Relaxed surfaces of HfMoN2 (Pnma)

Miller indices refer to the conventional cell with roughly a = 5.5 Å, b = 3.0 Å, c = 10.6 Å. A slab's termination, or an adsorbate's site, needn't be the most stable one. Unless it was free, the lattice is the bulk crystal's, which may come from another functional.

A (101) slab (12 Hf, 12 Mo and 24 N atoms), relaxed in r2SCAN:
48
Lattice="3.0245 0 0 0 11.8078 0 0 0 30.172" pbc="T T F"
Hf 0.756 5.223 7.792
N 2.268 6.759 8.144
N 2.268 3.972 8.748
N 2.268 9.81 8.888
Hf 0.756 8.108 9.079
Mo 0.756 11.209 9.524
N 0.756 1.375 9.851
Mo 2.268 5.649 10.146
Mo 0.756 3.41 10.17
N 2.268 7.757 10.738
Mo 2.268 9.893 11.056
Hf 2.268 1.153 11.489
N 0.756 5.255 11.578
N 0.756 11.244 11.628
N 0.756 2.635 12.214
Hf 0.756 7.551 12.372
Hf 2.268 4.216 12.881
N 2.268 9.166 13.094
N 2.268 6.489 13.693
N 2.268 0.503 13.761
Hf 0.756 10.619 13.9
Mo 0.756 1.937 14.269
N 0.756 4.051 14.56
Mo 2.268 8.22 14.994
Mo 0.756 6.132 15.178
N 2.268 10.301 15.612
Mo 2.268 0.608 15.903
Hf 2.268 3.733 16.272
N 0.756 2.042 16.411
N 0.756 7.863 16.479
N 0.756 5.186 17.078
Hf 0.756 10.136 17.291
Hf 2.268 6.801 17.8
N 2.268 11.717 17.958
N 2.268 3.108 18.544
N 2.268 9.097 18.594
Hf 0.756 1.391 18.683
Mo 0.756 4.459 19.116
N 0.756 6.595 19.434
Mo 0.756 8.703 20.026
Mo 2.268 10.942 20.002
N 2.268 1.169 20.321
Mo 2.268 3.143 20.648
Hf 2.268 6.244 21.093
N 0.756 4.542 21.284
N 0.756 10.38 21.424
N 0.756 7.593 22.028
Hf 2.268 9.129 22.38

A (111) slab (16 Hf, 16 Mo and 32 N atoms), relaxed in r2SCAN:
64
Lattice="6.2601 0 0 1.4612 10.7886 0 0 0 25.2247" pbc="T T F"
Hf 1.497 9.477 7.726
N 5.76 8.258 7.846
Mo 4.588 9.868 7.88
Mo 6.942 6.621 8.392
Hf 3.886 7.117 8.358
N 5.708 2.901 8.459
N 2.909 10.771 8.644
N 5.283 5.53 8.724
N 6.343 10.736 8.731
N 2.438 5.447 8.76
Hf 3.916 3.83 9.216
Mo 0.632 4.217 9.316
N 1.841 8.079 9.257
Hf 6.276 1.354 9.645
N 2.116 2.627 9.625
Mo 3.057 0.741 9.823
Hf 6.185 8.904 10.118
Mo 3.15 9.384 10.294
N 4.203 7.576 10.438
Mo 5.561 5.926 10.807
Hf 2.304 6.455 10.829
N 4.441 2.057 10.878
N 3.82 4.739 11.207
N 1.419 10.167 11.257
N 0.986 4.734 11.41
N 4.836 10.132 11.41
Hf 2.445 2.979 11.767
N 6.614 7.416 11.803
Mo 5.489 3.571 11.9
N 0.576 1.926 12.26
Mo 1.625 0.111 12.375
Hf 4.893 0.68 12.507
Hf 4.705 8.159 12.718
Mo 1.713 8.728 12.85
N 2.762 6.913 12.965
Mo 4.109 5.268 13.324
N 2.984 1.422 13.421
Hf 0.892 5.86 13.458
N 2.352 4.105 13.815
N 6.223 9.495 13.815
N 5.778 4.099 14.018
N 3.38 9.46 13.968
N 5.157 6.782 14.346
Hf 1.034 2.384 14.395
Mo 4.036 2.913 14.418
N 5.395 1.263 14.787
Mo 1.649 10.243 14.93
Hf 4.874 10.723 15.107
Mo 6.54 8.098 15.401
N 1.221 6.212 15.6
Hf 3.322 7.484 15.58
Mo 2.705 4.622 15.909
N 1.497 0.76 15.968
Hf 5.682 5.009 16.009
N 4.315 3.308 16.5
N 0.9 3.392 16.464
N 4.716 8.891 16.494
N 1.89 8.857 16.581
Mo 2.656 2.218 16.833
N 3.89 5.937 16.766
Hf 5.711 1.722 16.867
Mo 6.471 9.759 17.345
N 3.837 0.581 17.379
Hf 3.302 10.15 17.499

A (103) slab (16 Hf, 16 Mo and 32 N atoms), relaxed in r2SCAN:
64
Lattice="3.0245 0 0 0 19.4874 0 0 0 26.1099" pbc="T T F"
N 2.268 0.902 7.683
N 2.268 6.606 7.82
Mo 0.756 8.063 7.771
N 2.268 16.217 7.884
Mo 2.268 18.488 8.129
N 0.756 12.381 8.342
Hf 2.268 14.074 8.422
N 2.268 3.598 8.738
Hf 2.268 10.81 8.696
Hf 0.756 1.815 8.798
Hf 0.756 5.199 8.816
Mo 0.756 16.749 9.196
N 0.756 9.26 9.491
N 0.756 18.887 9.46
Mo 2.268 7.777 9.702
N 0.756 14.706 9.893
N 2.268 5.802 10.449
N 2.268 1.536 10.646
Mo 0.756 12.737 10.588
Mo 2.268 3.662 10.908
N 2.268 11.221 10.856
Hf 2.268 18.735 11.125
N 0.756 16.976 11.311
Hf 2.268 15.302 11.486
Hf 0.756 9.777 11.809
N 2.268 8.139 11.856
Hf 0.756 6.394 12.017
Mo 0.756 1.975 12.119
N 0.756 4.103 12.384
N 0.756 13.83 12.434
Mo 2.268 12.314 12.701
N 0.756 19.364 12.656
Mo 0.756 17.411 13.409
N 2.268 10.361 13.454
N 2.268 6.135 13.725
N 2.268 15.895 13.676
Mo 2.268 8.263 13.991
Hf 2.268 3.844 14.093
Hf 2.268 0.461 14.301
N 0.756 2.098 14.254
Hf 0.756 14.423 14.624
N 2.268 12.749 14.798
Hf 0.756 10.99 14.985
Mo 0.756 6.575 15.202
N 0.756 18.504 15.254
N 0.756 8.702 15.464
Mo 2.268 16.988 15.522
N 0.756 4.436 15.661
N 2.268 15.019 16.217
Mo 0.756 2.461 16.408
N 2.268 0.978 16.619
N 2.268 10.838 16.65
Mo 2.268 12.977 16.914
Hf 2.268 5.039 17.294
Hf 2.268 8.423 17.312
N 0.756 6.64 17.372
Hf 0.756 18.916 17.414
Hf 0.756 15.651 17.688
N 2.268 17.344 17.768
Mo 0.756 11.237 17.981
N 0.756 13.508 18.226
Mo 2.268 2.175 18.339
N 0.756 3.632 18.29
N 0.756 9.335 18.427

A (011) slab (16 Hf, 16 Mo and 32 N atoms), relaxed in r2SCAN:
64
Lattice="5.481 0 0 0 10.8871 0 0 0 26.0526" pbc="T T F"
Hf 2.988 5.272 7.701
Hf 5.233 10.716 7.701
N 1.299 1.081 7.935
N 1.442 6.524 7.935
Mo 3.08 2.021 8.417
Mo 5.141 7.465 8.417
N 4.566 3.561 8.642
N 3.656 9.004 8.642
N 1.938 3.794 8.685
N 0.803 9.238 8.685
Mo 0.299 5.109 9.1
Mo 2.442 10.552 9.1
N 4.358 0.679 9.416
N 3.863 6.122 9.416
Hf 0.512 2.242 9.653
Hf 2.228 7.686 9.653
Hf 3.222 4.169 10.445
Hf 5 9.613 10.445
N 1.226 0.243 10.856
N 1.514 5.687 10.856
Mo 3.144 1.14 11.131
Mo 5.077 6.583 11.131
N 4.646 2.65 11.57
N 1.9 2.803 11.604
N 3.575 8.094 11.57
N 0.84 8.246 11.604
Mo 0.377 4.293 12.039
Mo 2.363 9.737 12.039
N 3.934 5.229 12.317
N 4.288 10.673 12.317
Hf 0.516 1.329 12.69
Hf 2.224 6.773 12.69
Hf 3.257 3.274 13.363
Hf 4.965 8.718 13.363
N 1.547 4.818 13.735
N 1.193 10.261 13.735
Mo 3.118 0.31 14.014
Mo 5.104 5.754 14.014
N 4.641 1.8 14.449
N 3.581 7.244 14.449
N 1.906 1.953 14.483
N 0.835 7.397 14.483
Mo 0.404 3.464 14.922
Mo 2.337 8.907 14.922
N 3.967 4.36 15.197
N 4.255 9.804 15.197
Hf 0.481 0.434 15.607
Hf 2.259 5.878 15.607
Hf 3.253 2.361 16.399
Hf 4.969 7.805 16.399
N 1.618 3.925 16.636
N 1.123 9.368 16.636
Mo 5.182 4.938 16.953
Mo 3.039 10.382 16.953
N 4.678 0.809 17.368
N 1.825 1.043 17.411
N 3.543 6.253 17.368
N 0.915 6.486 17.411
Mo 0.34 2.582 17.635
Mo 2.401 8.025 17.635
N 4.039 3.523 18.118
N 4.182 8.966 18.118
Hf 2.493 4.775 18.352
Hf 0.248 10.218 18.352

A (110) slab (16 Hf, 16 Mo and 32 N atoms), relaxed in r2SCAN:
64
Lattice="6.2601 0 0 0 10.4586 0 0 0 26.0661" pbc="T T F"
Hf 0.064 8.924 7.713
Mo 3.163 9.346 7.801
N 4.311 7.752 8.104
N 1.473 10.349 8.321
N 4.917 10.428 8.375
N 1.869 2.499 8.736
Hf 2.431 6.794 8.91
Mo 5.463 6.322 9.037
Mo 3.068 1.014 9.247
Hf 0.092 1.417 9.233
N 0.385 7.956 9.534
N 3.815 5.287 9.625
N 0.958 5.328 9.742
N 4.528 2.479 9.923
Hf 4.732 8.965 10.184
Hf 2.396 3.729 10.265
Mo 1.722 9.464 10.251
Mo 5.437 4.249 10.547
N 2.747 7.741 10.819
N 6.238 0.037 10.958
N 3.402 0.005 11.152
N 0.573 2.718 11.263
Hf 0.844 6.785 11.466
Mo 4.074 6.242 11.562
Mo 1.639 1.013 11.909
Hf 4.859 1.62 11.908
N 5.153 7.942 12.167
N 2.346 5.232 12.264
N 5.768 5.234 12.433
N 2.976 2.529 12.627
Hf 3.254 8.915 12.889
Mo 0.259 9.478 12.882
Hf 1.022 3.686 13.177
Mo 4.017 4.249 13.184
N 1.3 7.758 13.439
N 4.768 0.004 13.633
N 1.93 0.003 13.803
N 5.383 2.712 13.899
Mo 2.637 6.242 14.157
Hf 5.677 6.849 14.158
Mo 0.202 1.013 14.505
Hf 3.432 1.556 14.6
N 3.703 7.947 14.803
N 0.874 5.234 14.915
N 4.298 5.266 15.108
N 1.528 2.512 15.247
Mo 5.099 9.478 15.519
Mo 2.554 4.235 15.815
Hf 1.88 8.958 15.801
Hf 5.804 3.736 15.883
N 6.008 7.708 16.144
N 3.318 0.099 16.324
N 0.461 0.057 16.441
N 3.891 2.726 16.532
Mo 1.208 6.243 16.819
Hf 4.184 6.646 16.833
Mo 5.073 1.093 17.029
Hf 1.845 1.565 17.156
N 2.407 7.728 17.33
N 2.803 5.12 17.745
N 5.619 5.198 17.691
N 6.225 2.522 17.962
Mo 1.113 4.117 18.265
Hf 4.212 3.694 18.353

A (102) slab (12 Hf, 12 Mo and 24 N atoms), relaxed in r2SCAN with the first 18 atoms held:
48
Lattice="3.0245 0 0 0 15.1509 0 0 0 26.0501" pbc="T T F"
N 0.756 11.679 10.983
N 2.268 8.07 11.284
Mo 0.756 9.603 11.349
N 0.756 0.739 11.518
Hf 0.756 3.079 11.515
N 2.268 4.836 11.682
Hf 0.756 6.477 11.924
Hf 2.268 11.928 12.729
N 0.756 13.569 12.972
Hf 2.268 0.174 13.139
N 2.268 2.514 13.136
Mo 2.268 8.802 13.304
N 0.756 10.335 13.37
N 2.268 6.726 13.671
Mo 2.268 4.567 13.772
Mo 0.756 2.652 14.665
N 0.756 0.493 14.767
N 2.268 12.035 15.067
N 2.268 3.985 7.438
Mo 0.756 5.431 7.642
N 2.268 0.779 7.803
N 0.756 12.145 7.83
Hf 0.756 14.201 7.979
Hf 0.756 2.411 8.159
Hf 2.268 11.387 9.013
Hf 2.268 8.003 9.114
N 0.756 9.506 9.076
N 2.268 13.73 9.45
Mo 2.268 4.831 9.5
N 0.756 6.337 9.543
N 2.268 2.761 9.863
Mo 2.268 0.609 10.024
Mo 0.756 13.811 10.92
Mo 0.756 13.532 15.15
N 0.756 4.687 15.318
Hf 0.756 7.058 15.31
N 2.268 8.818 15.444
Hf 0.756 10.493 15.701
Hf 2.268 0.746 16.464
N 0.756 2.313 16.818
N 2.268 6.589 16.859
Hf 2.268 4.049 17.028
Mo 2.268 12.767 17.035
N 0.756 14.309 17.168
N 2.268 10.759 17.401
Mo 2.268 8.778 17.51
Mo 0.756 6.634 18.192
N 0.756 4.741 18.328

A (112) slab (20 Hf, 20 Mo and 40 N atoms), relaxed in r2SCAN with the first 32 atoms held:
80
Lattice="6.2601 0 0 2.9225 11.7231 0 0 0 26.1581" pbc="T T F"
Mo 2.22 7.721 10.92
Hf 2.858 10.711 10.892
N 7.174 9.441 10.983
N 6.739 6.472 11.146
Hf 5.258 8.285 11.148
Mo 6.081 11.228 11.212
Mo 4.563 1.691 11.251
Hf 5.386 4.635 11.315
N 3.905 6.447 11.317
N 3.47 3.478 11.48
Mo 2.163 5.199 11.544
Hf 1.525 2.209 11.571
N 3.314 8.963 12.225
N 1.417 0.061 12.352
N 7.766 11.662 12.474
N 5.869 2.761 12.601
Mo 7.019 6.524 13.282
N 5.713 8.245 13.346
Hf 7.657 9.514 13.255
N 5.277 5.276 13.509
Hf 3.797 7.088 13.511
Mo 3.102 0.495 13.614
Mo 4.62 10.032 13.574
Hf 3.925 3.439 13.678
N 2.444 5.251 13.679
N 2.008 2.282 13.843
Hf 6.324 1.013 13.933
Mo 6.962 4.003 13.906
N 8.113 7.766 14.587
N 2.878 10.588 14.714
N 6.305 10.466 14.836
N 4.408 1.564 14.963
N 6.138 11.224 7.744
N 1.264 2.307 7.906
N 4.372 2.388 7.877
N 2.31 5.292 8.051
Hf 1.554 0.329 8.543
N 8.724 10.707 8.645
Hf 2.802 3.439 8.791
N 8.18 7.823 8.822
Mo 3.598 8.891 8.806
Hf 6.741 9.524 8.78
Mo 4.573 0.63 8.885
Mo 5.95 2.816 8.891
N 5.334 7.728 8.878
Hf 6.801 6.044 8.987
N 5.043 4.775 9.144
Mo 3.532 6.352 9.13
N 4.794 10.128 9.931
N 2.868 1.233 10.019
N 6.309 1.181 10.178
N 1.049 3.939 10.28
Mo 5.573 5.332 15.656
N 4.243 7.041 15.733
Hf 6.178 8.309 15.657
N 3.799 4.11 15.886
Hf 2.316 5.905 15.882
Mo 3.16 8.877 15.934
Mo 4.595 11.041 15.948
Hf 2.479 2.257 16.101
N 7.241 4.029 16.077
Mo 5.497 2.81 16.219
N 0.557 1.093 16.26
Hf 7.784 11.467 16.291
N 6.634 6.579 16.979
N 7.62 9.352 17.069
N 4.813 9.235 17.236
N 2.945 0.33 17.291
Mo 4.057 4.094 17.93
Hf 4.616 7.006 17.943
Hf 7.16 4.467 18.149
N 2.775 5.826 18.157
Mo 8.034 7.678 18.193
N 2.29 2.809 18.346
Mo 3.09 9.863 18.292
Hf 0.852 1.11 18.379
Mo 4.09 1.573 18.447
N 5.706 2.852 18.419
Hf 6.174 10.304 18.52
N 8.191 11.548 18.644

A (012) slab (16 Hf, 16 Mo and 32 N atoms), relaxed in r2SCAN:
64
Lattice="5.481 0 0 0 12.0819 0 0 0 25.7964" pbc="T T F"
Hf 5.222 0.694 7.789
Mo 4.932 9.607 7.826
N 3.609 11 8.147
N 1.285 1.89 8.28
N 3.962 8.013 8.323
N 0.813 11.032 8.352
Mo 3.034 2.729 8.988
Hf 3.155 6.098 9.031
Mo 2.421 0.236 9.102
Hf 2.261 9.356 9.072
N 4.307 1.179 9.64
N 4.553 4.237 9.552
N 1.557 7.272 9.612
N 1.916 4.372 9.661
Hf 0.491 2.682 10.207
Mo 5.125 8.033 10.151
Hf 5.021 11.157 10.235
Mo 0.367 5.618 10.459
N 1.198 0.409 10.939
N 3.917 6.476 10.945
N 3.565 9.384 10.91
N 0.864 9.502 11.005
Mo 3.119 1.223 11.413
Hf 3.254 4.316 11.437
Hf 2.222 7.81 11.747
Mo 2.36 10.856 11.748
N 4.642 2.591 12.178
N 1.542 5.696 12.249
N 1.895 2.727 12.259
N 4.279 11.703 12.267
Mo 5.086 6.49 12.771
Hf 4.977 9.524 12.809
Hf 0.504 1.044 12.988
Mo 0.395 4.078 13.026
N 3.939 4.871 13.548
N 3.586 7.84 13.537
N 1.202 10.946 13.53
N 0.839 7.977 13.619
Hf 3.259 2.757 14.049
Mo 3.121 11.793 14.048
Hf 2.227 6.251 14.359
Mo 2.362 9.344 14.383
N 4.617 1.066 14.791
N 1.916 1.183 14.886
N 1.564 4.092 14.851
N 4.283 10.159 14.858
Mo 5.114 4.95 15.337
Mo 0.356 2.535 15.646
Hf 4.99 7.885 15.59
Hf 0.46 11.492 15.562
N 3.565 6.196 16.136
N 3.924 3.296 16.185
N 0.928 6.33 16.245
N 1.174 9.389 16.156
Hf 3.22 1.212 16.724
Mo 3.06 10.332 16.694
Hf 2.326 4.47 16.765
Mo 2.447 7.838 16.808
N 4.668 11.617 17.445
N 1.519 2.555 17.474
N 4.196 8.677 17.516
N 1.873 11.649 17.65
Mo 0.549 0.961 17.97
Hf 0.259 9.874 18.007

A (101) slab (24 Hf, 24 Mo and 48 N atoms), relaxed in r2SCAN:
96
Lattice="6.049 0 0 0 11.8078 0 0 0 30.172" pbc="T T F"
Hf 3.846 5.323 7.782
N 2.365 6.755 8.241
N 5.227 6.788 8.219
Hf 2.301 1.826 8.511
N 2.327 3.896 8.78
N 5.185 3.986 8.842
N 5.299 9.786 8.844
N 2.26 9.73 8.874
Hf 0.771 8.001 9.01
Hf 3.787 8.133 9.099
Mo 0.771 11.108 9.416
Mo 3.761 11.135 9.413
N 3.766 1.444 9.827
N 0.781 1.457 9.778
Mo 2.27 5.637 10.066
Mo 5.276 5.687 10.103
Mo 0.656 3.602 10.21
Mo 3.821 3.547 10.331
N 2.26 7.739 10.766
N 5.307 7.778 10.758
Mo 2.271 9.871 11.036
Mo 5.294 9.864 11.044
Hf 5.301 1.167 11.427
Hf 2.267 1.173 11.529
N 0.757 5.299 11.577
N 3.767 5.343 11.569
N 0.754 11.278 11.554
N 3.785 11.261 11.564
N 0.746 2.673 12.208
N 3.787 2.657 12.249
Hf 0.756 7.554 12.367
Hf 3.78 7.552 12.377
Hf 5.3 4.248 12.922
Hf 2.263 4.256 12.919
N 2.266 9.178 13.088
N 5.295 9.175 13.096
N 2.268 0.523 13.75
N 5.294 0.527 13.727
N 2.268 6.488 13.706
N 5.292 6.488 13.703
Hf 0.755 10.631 13.874
Hf 3.783 10.635 13.871
Mo 0.75 1.953 14.276
Mo 3.792 1.962 14.28
N 0.759 4.047 14.576
N 3.778 4.047 14.582
Mo 2.273 8.224 14.982
Mo 5.289 8.231 14.977
Mo 0.752 6.128 15.19
Mo 3.785 6.121 15.195
N 2.265 10.305 15.596
N 5.295 10.305 15.59
Mo 2.275 0.592 15.896
Mo 5.282 0.582 15.892
Hf 2.269 3.721 16.298
Hf 5.29 3.717 16.301
N 0.756 2.021 16.422
N 3.779 2.018 16.445
N 0.756 7.864 16.466
N 3.782 7.864 16.469
N 0.758 5.174 17.084
N 3.778 5.177 17.076
Hf 0.761 10.096 17.253
Hf 3.774 10.104 17.25
Hf 2.269 6.798 17.805
Hf 5.293 6.8 17.795
N 5.286 11.695 17.923
N 2.279 11.679 17.964
Hf 0.757 1.372 18.643
N 2.27 3.074 18.618
N 5.288 3.091 18.608
N 5.306 9.009 18.603
N 2.268 9.053 18.595
Hf 3.772 1.378 18.745
Mo 0.753 4.481 19.136
Mo 3.78 4.488 19.128
N 0.764 6.613 19.406
N 3.767 6.574 19.414
Mo 5.252 10.805 19.841
Mo 2.368 10.75 19.962
Mo 0.755 8.715 20.106
Mo 3.798 8.665 20.069
N 5.308 1.1 20.345
N 2.243 1.088 20.394
Mo 2.253 3.244 20.755
Mo 5.313 3.217 20.759
Hf 5.286 6.219 21.073
Hf 2.253 6.351 21.162
N 0.765 4.622 21.298
N 3.774 4.566 21.328
N 3.889 10.366 21.33
N 0.698 10.456 21.392
Hf 0.723 0.718 21.661
N 0.659 7.597 21.931
N 3.847 7.564 21.953
Hf 5.227 9.029 22.389
